Relaxed structures from a DFT study of self-trapped holes (a peroxide at charge +2) in amorphous Ga-Zn oxide (Ga:Zn = 5:1)

They can include metastable forms and reference structures, such as a clean host or a free molecule. Learned potentials proposed many of the starting structures, and made any amorphous part.

A periodic cell (Ga60O102Zn12, charge +2), relaxed in r2SCAN:
174
Lattice="12.8299 0 0 0 12.8299 0 0 0 12.8299" pbc="T T T"
Ga 1.117 7.556 0.039
O 9.494 8.47 0.033
O 10.026 12.302 0.005
Ga 5.523 3.654 0.103
O 10.103 4.666 0.198
O 12.162 6.534 0.278
Ga 5.523 6.942 0.373
Ga 11.182 8.14 0.529
O 3.738 0.754 0.568
O 3.049 3.254 0.624
O 0.109 3.893 0.581
O 4.775 5.241 0.716
O 0.028 11.498 0.707
Ga 0.306 2.077 0.899
O 4.11 7.951 0.931
Ga 3.754 11.802 0.949
O 11.431 1.441 0.964
Ga 8.56 4.061 0.992
Ga 7.199 1.267 1.107
Ga 2.963 5.067 1.057
O 5.515 11.2 1.135
Ga 8.818 11.376 1.232
O 8.836 2.238 1.296
Ga 11.629 5.014 1.364
Ga 8.374 8.262 1.44
O 5.865 2.489 1.476
O 2.812 10.309 1.463
Ga 11.5 12.464 1.485
O 6.831 7.216 1.604
O 1.453 8.002 1.838
Zn 0.857 9.986 1.833
Ga 3.244 1.901 1.904
O 7.943 9.935 2.146
O 7.602 12.61 2.086
O 1.46 1.441 2.212
O 11.297 8.706 2.315
O 10.28 11.418 2.437
O 9.128 6.925 2.538
O 7.912 4.481 2.602
Zn 3.683 8.819 2.597
Zn 10.274 2.123 2.652
O 2.234 5.248 2.733
O 11.103 3.843 2.807
Ga 6.542 11.053 2.784
O 12.131 6.105 2.977
Ga 7.382 6.184 3.143
Ga 1.083 6.7 3.075
Zn 6.303 3.446 3.202
O 12.014 0.443 3.289
O 4.398 12.517 3.433
O 3.845 2.589 3.451
Ga 10.631 7.394 3.459
O 12.812 10.424 3.531
O 5.319 9.842 3.662
Ga 10.963 10.219 3.67
Ga 0.844 0.955 3.947
O 5.88 5.169 3.885
Zn 2.401 3.846 4.131
O 9.471 1.167 4.212
O 6.422 1.811 4.231
O 2.763 9.812 4.198
Ga 4.678 1.223 4.41
Ga 11.451 4.759 4.381
O 4.224 7.422 4.394
Ga 4.128 11.074 4.525
O 7.11 11.726 4.52
Ga 7.767 0.626 4.564
O 7.27 7.393 4.587
O 10.074 8.856 4.599
O 1.063 2.613 4.662
Ga 10.978 0.318 4.835
O 1.363 7.272 4.764
Ga 1.183 10.738 4.804
O 1.799 12.464 4.844
O 10.448 6.216 4.959
Ga 5.758 8.52 4.986
Ga 4.7 5.76 5.086
O 10.871 11.392 5.343
O 0.204 4.853 5.524
Ga 2.768 8.361 5.492
Ga 8.548 8.41 5.547
O 10.804 3.524 5.738
O 3.524 4.443 5.672
O 12.253 1.055 5.921
Ga 12.668 2.984 6.024
O 7.077 9.427 5.981
O 3.946 1.452 6.112
O 1.352 9.733 6.315
O 4.208 11.472 6.309
Ga 1.071 6.22 6.39
O 4.461 8.831 6.44
Ga 7.207 11.33 6.391
O 7.512 0.423 6.491
Zn 2.75 12.783 6.642
Ga 4.256 3.125 6.747
Ga 10.831 6.761 6.653
O 5.412 6.108 6.871
O 2.591 7.137 6.942
O 6.16 3.254 6.989
O 12.514 7.364 7.016
O 9.389 7.795 7.107
Ga 9.753 4.026 7.209
O 8.799 10.699 7.212
Ga 10.504 11.298 7.171
O 8.35 5.315 7.488
Ga 0.189 9.038 7.524
Ga 7.336 1.861 7.58
O 0.348 2.618 7.723
Ga 6.602 4.95 7.672
Ga 12.618 0.767 7.839
Ga 4.229 7.205 7.832
Ga 4.605 10.216 7.77
O 10.841 5.372 7.927
O 1.255 12.409 7.865
O 10.909 0.024 8.044
O 9.02 2.522 7.972
O 11.482 9.946 8.032
O 6.348 10.804 8.075
O 1.183 5.286 8.32
Ga 7.792 9.655 8.462
O 3.847 3.37 8.559
Ga 8.959 6.753 8.77
O 7.404 7.862 8.946
O 4.443 8.657 8.992
O 1.222 9.231 9.028
Ga 1.643 11.005 9.024
O 3.491 11.228 8.972
O 6.411 1.586 9.218
Zn 10.009 1.271 9.31
Ga 2.732 4.71 9.307
O 0.962 6.375 9.347
O 3.689 6.234 9.403
Zn 11.886 6.207 9.408
Zn 0.115 3.183 9.519
O 6.338 4.562 9.503
O 10.549 7.549 9.577
Ga 10.633 9.355 9.622
Ga 5.316 3.018 9.678
O 12.568 1.258 9.766
Zn 2.478 7.846 9.817
O 8.917 9.977 9.869
O 8.797 12.76 10.107
Zn 5.879 8.116 10.241
O 8.98 5.452 10.32
O 2.984 0.808 10.485
Ga 4.004 12.075 10.522
Ga 7.125 0.495 10.58
O 1.816 3.743 10.609
Ga 1.078 0.55 10.732
O 12.021 4.616 10.66
O 0.966 11.542 10.694
O 10.026 2.512 10.871
O 11.104 10.593 10.921
O 5.806 12.074 10.896
Ga 7.264 5.316 10.96
Ga 10.221 4.289 11.184
Ga 9.359 11.333 11.189
O 4.723 2.902 11.41
O 6.226 6.691 11.51
O 2.284 8.406 11.646
Ga 0.71 4.659 11.833
O 5.413 9.23 11.779
Ga 12.654 10.686 11.896
Ga 3.088 2.031 11.951
O 3.517 11.135 12.008
O 7.477 1.269 12.155
O 1.238 1.577 12.228
Ga 6.186 10.801 12.265
Zn 9.684 1.404 12.414
O 7.981 10.918 12.391
O 7.254 4.223 12.453
O 12.668 8.961 12.541
Ga 3.626 9.297 12.511
O 1.917 5.854 12.565

A periodic cell (Ga60O102Zn12, charge +2), relaxed in HSE06:
174
Lattice="12.8299 0 0 0 12.8299 0 0 0 12.8299" pbc="T T T"
Ga 1.116 7.553 0.034
O 9.498 8.442 0.043
O 10.025 12.297 0.003
Ga 5.523 3.65 0.113
O 10.098 4.662 0.201
O 12.161 6.524 0.28
Ga 5.524 6.923 0.381
Ga 11.188 8.13 0.528
O 3.738 0.739 0.609
O 3.056 3.232 0.636
O 0.1 3.881 0.567
O 4.757 5.233 0.706
O 0.016 11.473 0.701
Ga 0.308 2.071 0.887
O 4.139 7.969 0.927
O 11.444 1.423 0.957
Ga 8.557 4.061 0.995
Ga 3.769 11.783 0.955
Ga 7.216 1.272 1.111
Ga 2.948 5.044 1.05
O 5.525 11.19 1.139
Ga 8.821 11.374 1.228
O 8.848 2.242 1.298
Ga 11.629 5.006 1.362
Ga 8.375 8.257 1.441
O 5.89 2.496 1.482
O 2.818 10.308 1.471
Ga 11.5 12.452 1.477
O 6.839 7.202 1.599
O 1.444 7.995 1.824
Zn 0.865 9.982 1.839
Ga 3.216 1.89 1.928
O 7.945 9.933 2.138
O 7.604 12.603 2.069
O 1.438 1.444 2.222
O 11.302 8.702 2.31
O 10.285 11.408 2.428
O 7.923 4.49 2.603
O 9.122 6.937 2.552
Zn 3.722 8.843 2.592
Zn 10.284 2.12 2.658
O 2.222 5.237 2.721
O 11.11 3.846 2.809
Ga 6.56 11.056 2.788
O 12.129 6.106 2.971
Ga 7.386 6.188 3.148
Ga 1.081 6.695 3.06
Zn 6.327 3.448 3.213
O 11.997 0.45 3.288
O 3.836 2.577 3.458
Ga 10.634 7.396 3.453
O 12.815 10.425 3.533
O 4.397 12.521 3.459
O 5.331 9.851 3.669
Ga 10.969 10.217 3.665
O 5.895 5.171 3.895
Ga 0.82 0.963 3.962
Zn 2.401 3.846 4.142
O 9.465 1.164 4.224
O 2.776 9.819 4.202
O 6.421 1.818 4.25
Ga 4.679 1.228 4.42
Ga 11.452 4.767 4.378
O 4.241 7.422 4.399
Ga 4.141 11.074 4.538
O 7.111 11.744 4.524
Ga 7.764 0.641 4.594
O 7.268 7.397 4.59
O 10.075 8.859 4.587
O 1.052 2.618 4.67
O 1.379 7.267 4.744
Ga 10.972 0.314 4.836
Ga 1.192 10.739 4.798
O 1.779 12.469 4.844
O 10.457 6.224 4.952
Ga 5.765 8.525 4.991
Ga 4.716 5.763 5.092
O 10.865 11.393 5.343
O 0.198 4.858 5.52
Ga 2.776 8.359 5.475
Ga 8.552 8.411 5.535
O 10.797 3.538 5.738
O 3.546 4.441 5.668
O 12.247 1.056 5.914
Ga 12.652 2.99 6.024
O 7.092 9.439 5.965
O 3.948 1.461 6.119
O 1.345 9.729 6.298
O 4.199 11.468 6.317
Ga 1.061 6.237 6.373
O 4.466 8.836 6.431
Ga 7.215 11.331 6.391
O 7.5 0.428 6.506
Ga 10.827 6.769 6.646
Zn 2.747 12.786 6.632
Ga 4.255 3.129 6.757
O 5.411 6.106 6.88
O 2.596 7.137 6.916
O 6.152 3.257 7.011
O 12.506 7.383 6.981
O 9.38 7.791 7.092
Ga 9.742 4.033 7.205
O 8.802 10.711 7.216
Ga 10.508 11.3 7.17
O 8.339 5.315 7.504
Ga 0.187 9.045 7.512
Ga 7.324 1.865 7.594
O 0.297 2.622 7.726
Ga 6.594 4.951 7.69
Ga 12.619 0.768 7.84
Ga 4.219 7.205 7.823
Ga 4.607 10.21 7.767
O 10.825 5.382 7.913
O 1.258 12.415 7.871
O 10.914 0.028 8.04
O 9.009 2.529 7.963
O 11.481 9.948 8.03
O 6.351 10.795 8.062
O 1.183 5.326 8.299
Ga 7.799 9.663 8.458
O 3.841 3.382 8.566
Ga 8.955 6.758 8.764
O 7.415 7.877 8.949
O 4.449 8.65 8.976
O 1.223 9.245 9.009
Ga 1.647 11.012 9.025
O 3.495 11.215 8.982
O 6.409 1.598 9.235
Zn 9.991 1.273 9.301
Ga 2.71 4.723 9.291
O 0.938 6.383 9.298
O 3.668 6.24 9.388
Zn 11.864 6.197 9.406
Zn 0.11 3.172 9.532
O 6.327 4.562 9.518
O 10.539 7.556 9.56
Ga 10.629 9.358 9.616
Ga 5.302 3.023 9.691
O 12.597 1.246 9.769
Zn 2.462 7.849 9.81
O 8.923 9.991 9.859
O 8.792 12.766 10.119
Zn 5.882 8.114 10.238
O 8.972 5.454 10.326
O 3.004 0.786 10.509
Ga 4.016 12.052 10.526
Ga 7.123 0.503 10.591
O 1.777 3.777 10.582
Ga 1.098 0.542 10.738
O 12.001 4.626 10.664
O 0.969 11.538 10.698
O 10.034 2.516 10.87
O 11.103 10.589 10.917
O 5.812 12.079 10.911
Ga 7.261 5.319 10.967
Ga 10.21 4.291 11.189
Ga 9.361 11.335 11.187
O 4.723 2.887 11.427
O 6.22 6.691 11.516
O 2.297 8.392 11.65
Ga 0.692 4.666 11.828
O 5.415 9.248 11.756
Ga 12.652 10.672 11.889
Ga 3.125 1.973 11.994
O 3.525 11.126 12.018
O 7.482 1.271 12.162
O 1.263 1.565 12.234
Ga 6.199 10.799 12.27
Zn 9.693 1.404 12.414
O 7.99 10.909 12.389
O 7.248 4.231 12.462
O 12.661 8.94 12.51
Ga 3.64 9.287 12.499
O 1.904 5.844 12.57

A periodic cell (Ga60O102Zn12, charge +1, net moment 1 μB), relaxed in r2SCAN:
174
Lattice="12.8299 0 0 0 12.8299 0 0 0 12.8299" pbc="T T T"
O 9.525 8.455 0.028
Ga 5.481 3.65 0.086
Ga 1.198 7.608 0.122
O 10.089 4.678 0.166
O 12.202 6.578 0.243
O 0.111 4.004 0.436
Ga 5.53 6.934 0.384
Ga 11.213 8.161 0.542
O 3.791 0.694 0.643
O 3.086 3.285 0.558
O 0.064 11.636 0.661
Ga 0.258 2.204 0.826
O 4.801 5.242 0.783
O 11.406 1.5 0.932
O 4.151 7.986 0.931
Ga 8.54 4.067 0.96
Ga 3.79 11.795 1.048
Ga 7.188 1.266 1.101
Ga 2.978 5.065 1.106
O 5.544 11.126 1.162
Ga 8.828 11.384 1.212
O 8.822 2.247 1.291
Ga 11.639 5.029 1.312
Ga 8.4 8.255 1.437
O 5.881 2.509 1.458
O 2.804 10.312 1.494
Ga 11.502 12.523 1.455
O 6.856 7.211 1.595
Ga 3.196 1.897 1.805
Zn 0.85 10.042 1.777
O 1.529 7.989 1.943
O 7.99 9.928 2.148
O 7.603 12.602 2.07
O 1.388 1.597 2.186
O 11.279 8.702 2.332
O 10.305 11.432 2.399
O 9.135 6.914 2.545
Zn 10.255 2.138 2.644
O 7.909 4.485 2.583
Zn 3.566 8.761 2.601
O 11.138 3.836 2.768
O 2.235 5.207 2.779
Ga 6.562 11.009 2.795
O 12.129 6.104 2.942
Ga 7.381 6.182 3.142
Ga 1.086 6.657 3.123
Zn 6.293 3.447 3.18
O 11.995 0.48 3.272
O 3.811 2.55 3.385
Ga 10.632 7.388 3.465
O 12.811 10.445 3.482
O 4.43 12.451 3.465
Ga 10.96 10.221 3.644
O 5.346 9.814 3.696
Ga 0.841 0.971 3.896
O 5.891 5.159 3.913
Zn 2.392 3.784 4.13
O 9.456 1.161 4.199
O 6.405 1.797 4.202
O 2.765 9.792 4.218
Ga 4.651 1.21 4.358
Ga 11.464 4.739 4.354
O 4.194 7.405 4.405
O 7.164 11.693 4.519
Ga 7.751 0.617 4.551
O 7.267 7.39 4.586
O 10.071 8.86 4.597
Ga 4.158 11.02 4.566
Ga 10.966 0.314 4.822
O 1.113 2.542 4.76
O 1.327 7.218 4.821
Ga 1.182 10.732 4.764
O 1.778 12.464 4.8
O 10.489 6.212 4.953
Ga 5.738 8.493 5.014
Ga 4.679 5.75 5.088
O 10.881 11.381 5.321
O 0.194 4.804 5.487
Ga 2.729 8.339 5.517
Ga 8.546 8.41 5.547
O 10.789 3.503 5.702
O 3.505 4.434 5.656
O 12.209 1.03 5.945
Ga 12.649 2.948 6.048
O 7.064 9.394 6.022
O 3.937 1.449 6.077
O 1.305 9.706 6.269
O 4.199 11.467 6.342
Ga 1.084 6.117 6.449
O 4.425 8.844 6.444
Ga 7.223 11.318 6.394
O 7.485 0.422 6.481
Ga 10.847 6.763 6.648
Zn 2.731 12.782 6.602
Ga 4.226 3.118 6.734
O 5.375 6.131 6.873
O 6.131 3.266 6.986
O 2.565 7.127 6.976
O 12.537 7.295 7.138
O 9.406 7.791 7.092
Ga 9.734 4.009 7.165
O 8.82 10.668 7.18
Ga 10.525 11.259 7.156
O 8.348 5.304 7.434
Ga 0.206 9.017 7.527
Ga 7.307 1.867 7.562
Ga 6.596 4.983 7.632
O 0.262 2.559 7.768
Ga 4.635 10.225 7.811
O 1.258 12.353 7.842
Ga 12.609 0.701 7.859
O 9.006 2.504 7.934
O 10.806 5.358 7.903
Ga 4.197 7.237 7.867
O 11.505 9.922 8.034
O 6.39 10.809 8.085
O 10.898 12.804 8.063
O 1.042 5.095 8.181
Ga 7.823 9.617 8.439
O 3.795 3.424 8.528
Ga 9.042 6.708 8.775
O 7.476 7.83 8.961
O 4.551 8.67 8.987
O 1.284 9.201 9.001
Ga 1.702 10.98 9.032
O 3.534 11.252 9.035
O 6.399 1.628 9.214
Ga 2.572 4.768 9.197
Zn 12.153 6.102 9.192
Zn 9.974 1.25 9.281
O 3.567 6.269 9.393
O 6.321 4.614 9.459
O 10.673 7.471 9.516
Zn 0.023 3.086 9.588
Ga 5.29 3.083 9.618
Ga 10.671 9.273 9.627
O 12.575 1.155 9.799
O 8.97 9.953 9.838
Zn 2.338 7.757 9.969
O 8.778 12.734 10.084
Zn 5.944 8.133 10.245
O 8.957 5.443 10.303
O 0.862 6.432 10.311
O 2.959 0.885 10.477
Ga 7.124 0.522 10.565
O 1.844 3.773 10.641
O 11.959 4.525 10.571
Ga 3.994 12.165 10.592
O 1.015 11.499 10.706
Ga 1.099 0.502 10.793
O 9.972 2.495 10.835
Ga 7.242 5.32 10.94
O 5.81 12.112 10.903
O 11.129 10.509 10.952
Ga 10.205 4.279 11.14
Ga 9.376 11.31 11.161
O 4.692 3 11.345
O 6.202 6.685 11.51
Ga 2.88 2.431 11.675
Ga 0.665 5.006 11.688
O 2.283 8.527 11.719
O 5.464 9.249 11.767
Ga 12.672 10.71 11.916
O 3.579 11.17 12.06
O 7.491 1.264 12.151
O 1.228 1.615 12.22
Ga 6.195 10.836 12.263
Zn 9.668 1.411 12.399
O 7.229 4.217 12.426
O 8 10.906 12.374
Ga 3.697 9.341 12.521
O 1.99 5.923 12.671
O 12.753 9.074 12.773
O 10.038 12.308 12.801

A periodic cell (Ga60O102Zn12), relaxed in r2SCAN:
174
Lattice="12.8299 0 0 0 12.8299 0 0 0 12.8299" pbc="T T T"
Ga 5.464 3.645 0.098
O 9.504 8.5 0.054
O 10.076 4.648 0.166
O 12.121 6.578 0.334
O 0.093 4.014 0.441
Ga 5.541 6.932 0.401
O 3.117 3.292 0.559
Ga 11.187 8.167 0.567
O 3.794 0.687 0.671
O 0.064 11.626 0.655
Ga 0.251 2.219 0.821
O 4.826 5.239 0.825
O 11.406 1.496 0.928
O 4.179 7.994 0.944
Ga 8.525 4.052 0.954
Ga 7.184 1.258 1.111
Ga 2.998 5.072 1.145
Ga 3.795 11.79 1.073
O 5.554 11.135 1.176
Ga 8.829 11.38 1.214
O 8.819 2.237 1.3
Ga 11.614 5.031 1.331
O 5.885 2.506 1.466
Ga 8.395 8.26 1.466
O 2.799 10.309 1.487
Ga 11.509 12.516 1.451
O 6.865 7.205 1.616
Zn 0.834 9.973 1.745
Ga 3.186 1.902 1.808
O 1.501 7.967 1.864
O 7.61 12.602 2.085
O 1.377 1.616 2.187
O 7.993 9.935 2.167
O 11.271 8.712 2.354
O 10.306 11.436 2.401
Zn 10.262 2.139 2.642
O 7.903 4.482 2.578
O 9.145 6.915 2.563
Zn 3.487 8.726 2.579
O 11.13 3.84 2.785
O 2.245 5.214 2.807
Ga 6.567 11.018 2.811
O 12.124 6.105 2.99
Ga 1.081 6.677 3.101
Zn 6.285 3.45 3.186
Ga 7.392 6.176 3.16
O 11.996 0.484 3.264
O 3.811 2.55 3.388
Ga 10.644 7.383 3.491
O 12.818 10.451 3.459
O 4.444 12.44 3.474
Ga 10.966 10.22 3.642
O 5.374 9.825 3.72
Ga 0.839 0.973 3.9
O 5.918 5.151 3.96
Zn 2.389 3.798 4.146
O 9.46 1.171 4.204
O 6.404 1.796 4.206
O 2.774 9.783 4.199
Ga 4.649 1.205 4.357
Ga 11.474 4.747 4.374
O 4.213 7.402 4.402
O 7.186 11.699 4.537
Ga 7.757 0.627 4.565
O 7.277 7.395 4.595
O 10.079 8.863 4.612
Ga 4.169 11.004 4.576
Ga 1.193 10.727 4.738
Ga 10.971 0.317 4.817
O 1.147 2.526 4.778
O 1.34 7.213 4.81
O 1.787 12.461 4.788
O 10.473 6.205 4.983
Ga 5.746 8.498 5.025
Ga 4.685 5.76 5.111
O 10.884 11.384 5.314
O 0.212 4.793 5.468
Ga 2.734 8.329 5.505
Ga 8.558 8.403 5.561
O 10.807 3.503 5.728
O 3.524 4.429 5.662
O 12.225 1.024 5.926
O 3.948 1.445 6.08
Ga 12.677 2.954 6.055
O 7.078 9.385 6.053
O 1.313 9.719 6.253
O 4.203 11.481 6.345
O 4.42 8.874 6.423
Ga 7.24 11.326 6.405
O 7.5 0.437 6.493
Ga 1.092 6.087 6.494
Zn 2.726 12.78 6.597
Ga 4.247 3.113 6.73
Ga 10.859 6.761 6.676
O 5.365 6.142 6.903
O 6.148 3.276 6.992
O 2.589 7.129 6.956
O 12.546 7.317 7.11
O 9.417 7.799 7.106
Ga 10.534 11.265 7.149
Ga 9.756 4.025 7.186
O 8.832 10.675 7.185
O 8.354 5.306 7.44
Ga 0.21 9.029 7.506
Ga 7.329 1.885 7.574
Ga 6.603 5.002 7.639
O 0.309 2.515 7.754
Ga 4.653 10.23 7.806
O 1.264 12.338 7.847
Ga 12.62 0.692 7.854
O 10.806 5.376 7.944
Ga 4.175 7.246 7.907
O 9.026 2.514 7.95
O 11.513 9.936 8.028
O 10.902 12.813 8.049
O 6.406 10.826 8.086
O 1.044 5.152 8.168
Ga 7.825 9.602 8.43
O 3.81 3.43 8.52
Ga 9.076 6.698 8.791
O 7.502 7.818 8.978
O 4.637 8.677 8.963
O 1.282 9.193 8.987
Ga 1.714 10.966 9.042
O 3.544 11.246 9.045
Ga 2.545 4.766 9.119
O 6.411 1.648 9.221
Zn 9.999 1.251 9.293
Zn 12.236 6.152 9.274
O 3.497 6.293 9.42
Zn 0.045 3.113 9.535
O 6.32 4.633 9.467
O 10.682 7.491 9.521
Ga 5.295 3.099 9.621
Ga 10.672 9.287 9.621
O 12.568 1.164 9.8
O 8.965 9.959 9.836
Zn 2.196 7.686 10.018
O 8.782 12.741 10.083
O 8.966 5.436 10.318
Zn 5.973 8.139 10.264
O 2.956 0.898 10.478
Ga 7.13 0.53 10.566
O 1.848 3.806 10.619
O 11.969 4.489 10.56
Ga 3.993 12.176 10.596
O 0.656 6.647 10.705
O 1.027 11.507 10.711
Ga 1.094 0.515 10.79
O 9.949 2.486 10.844
O 11.129 10.542 10.928
O 5.814 12.124 10.89
Ga 7.252 5.319 10.95
Ga 10.225 4.266 11.139
Ga 9.367 11.311 11.16
O 4.692 3.006 11.342
O 6.214 6.683 11.528
Ga 2.868 2.471 11.656
Ga 0.67 5.02 11.694
O 2.297 8.582 11.717
O 5.48 9.251 11.781
Ga 12.669 10.709 11.905
O 3.624 11.182 12.074
O 7.485 1.255 12.162
O 1.232 1.636 12.218
Ga 6.179 10.853 12.265
Zn 9.666 1.406 12.408
O 7.215 4.201 12.424
O 7.988 10.928 12.376
Ga 3.705 9.342 12.533
O 2.011 5.894 12.724
O 12.713 9.067 12.748
Ga 1.123 7.558 12.779
O 10.038 12.304 12.804

A periodic cell (Ga60O102Zn12, charge +1, net moment 1 μB), relaxed in HSE06:
174
Lattice="12.8299 0 0 0 12.8299 0 0 0 12.8299" pbc="T T T"
O 9.528 8.444 0.048
Ga 5.483 3.65 0.093
Ga 1.192 7.599 0.12
O 10.088 4.676 0.171
O 12.2 6.58 0.24
O 0.109 3.992 0.427
Ga 5.531 6.925 0.389
Ga 11.216 8.159 0.549
O 3.085 3.27 0.564
O 3.781 0.684 0.654
O 0.041 11.624 0.657
Ga 0.254 2.194 0.82
O 4.78 5.24 0.762
O 11.406 1.49 0.934
O 4.172 8.002 0.923
Ga 8.54 4.07 0.965
Ga 3.784 11.782 1.027
Ga 7.192 1.273 1.103
Ga 2.961 5.05 1.094
O 5.537 11.127 1.159
Ga 8.82 11.384 1.215
O 8.823 2.254 1.292
Ga 11.649 5.026 1.306
Ga 8.396 8.257 1.445
O 5.895 2.518 1.463
O 2.793 10.317 1.489
Ga 11.491 12.516 1.454
O 6.863 7.199 1.592
Ga 3.176 1.882 1.81
Zn 0.841 10.04 1.773
O 1.532 7.977 1.932
O 7.975 9.932 2.141
O 7.593 12.6 2.057
O 1.373 1.586 2.185
O 11.289 8.699 2.335
O 10.301 11.422 2.395
Zn 10.259 2.147 2.647
O 7.924 4.495 2.588
O 9.129 6.932 2.562
Zn 3.569 8.781 2.585
O 11.144 3.845 2.771
O 2.229 5.198 2.766
Ga 6.558 11.02 2.796
O 12.135 6.104 2.935
Ga 7.384 6.186 3.146
Ga 1.091 6.651 3.115
Zn 6.321 3.45 3.19
O 11.982 0.477 3.27
O 3.794 2.528 3.385
Ga 10.636 7.392 3.465
O 12.81 10.444 3.486
O 4.439 12.454 3.493
Ga 10.962 10.222 3.643
O 5.35 9.822 3.701
Ga 0.823 0.975 3.897
O 5.901 5.162 3.913
Zn 2.401 3.777 4.135
O 9.451 1.161 4.204
O 6.402 1.806 4.22
O 2.773 9.797 4.22
Ga 4.651 1.215 4.369
Ga 11.474 4.748 4.353
O 4.208 7.402 4.413
O 7.161 11.71 4.52
Ga 7.748 0.631 4.571
O 7.265 7.391 4.592
O 10.068 8.865 4.589
Ga 4.165 11.019 4.576
O 1.076 2.56 4.736
Ga 10.961 0.313 4.819
O 1.346 7.213 4.809
Ga 1.188 10.732 4.757
O 1.759 12.469 4.799
O 10.515 6.224 4.954
Ga 5.746 8.5 5.011
Ga 4.697 5.751 5.092
O 10.87 11.385 5.321
O 0.19 4.814 5.506
Ga 2.742 8.338 5.507
Ga 8.551 8.405 5.541
O 3.531 4.426 5.649
O 10.784 3.523 5.705
O 12.199 1.032 5.938
Ga 12.632 2.949 6.043
O 7.08 9.402 6.006
O 3.933 1.461 6.083
O 1.294 9.696 6.251
O 4.181 11.461 6.348
Ga 1.082 6.14 6.438
O 4.432 8.849 6.433
Ga 7.236 11.319 6.386
O 7.484 0.426 6.489
Zn 2.724 12.786 6.595
Ga 10.854 6.757 6.654
Ga 4.23 3.121 6.75
O 5.382 6.125 6.878
O 6.133 3.265 7.004
O 2.571 7.131 6.969
O 12.54 7.299 7.141
O 9.408 7.78 7.081
Ga 9.731 4.017 7.169
O 8.824 10.677 7.184
Ga 10.528 11.265 7.152
O 8.341 5.303 7.45
Ga 0.206 9.022 7.52
Ga 7.307 1.869 7.572
Ga 6.592 4.979 7.648
O 0.237 2.561 7.758
Ga 4.637 10.226 7.804
O 1.255 12.356 7.847
Ga 12.609 0.707 7.857
O 9.003 2.509 7.928
O 10.797 5.363 7.908
Ga 4.203 7.24 7.856
O 11.501 9.922 8.028
O 6.391 10.809 8.064
O 10.904 12.805 8.061
O 1.098 5.07 8.173
Ga 7.821 9.631 8.435
O 3.813 3.432 8.544
Ga 9.026 6.714 8.767
O 7.484 7.849 8.958
O 4.567 8.672 8.964
O 1.279 9.212 8.99
Ga 1.7 10.987 9.035
O 3.531 11.244 9.039
O 6.407 1.632 9.225
Ga 2.601 4.782 9.241
Zn 9.962 1.249 9.278
Zn 12.07 6.141 9.267
O 3.6 6.279 9.388
O 6.33 4.61 9.474
O 10.637 7.499 9.522
Zn 0.031 3.091 9.577
Ga 5.3 3.082 9.633
Ga 10.655 9.299 9.616
O 12.595 1.162 9.794
O 8.962 9.975 9.832
Zn 2.325 7.751 9.952
O 8.773 12.741 10.102
O 0.926 6.319 10.189
Zn 5.942 8.129 10.242
O 8.96 5.446 10.311
O 2.964 0.868 10.49
Ga 7.119 0.523 10.577
O 1.864 3.745 10.647
O 11.953 4.518 10.587
Ga 3.997 12.15 10.59
O 1.002 11.501 10.705
Ga 1.102 0.5 10.792
O 9.971 2.495 10.839
O 5.808 12.116 10.914
Ga 7.249 5.325 10.951
O 11.119 10.512 10.952
Ga 10.2 4.272 11.151
Ga 9.369 11.314 11.169
O 4.699 2.991 11.356
O 6.213 6.691 11.519
Ga 2.892 2.405 11.688
Ga 0.68 4.97 11.667
O 2.286 8.495 11.717
O 5.457 9.263 11.747
Ga 12.662 10.706 11.912
O 3.571 11.155 12.052
O 7.484 1.269 12.156
O 1.233 1.6 12.226
Ga 6.195 10.832 12.267
Zn 9.665 1.41 12.402
O 7.226 4.228 12.438
O 7.997 10.904 12.377
Ga 3.696 9.326 12.499
O 1.97 5.908 12.661
O 12.75 9.067 12.76
O 10.026 12.306 12.807
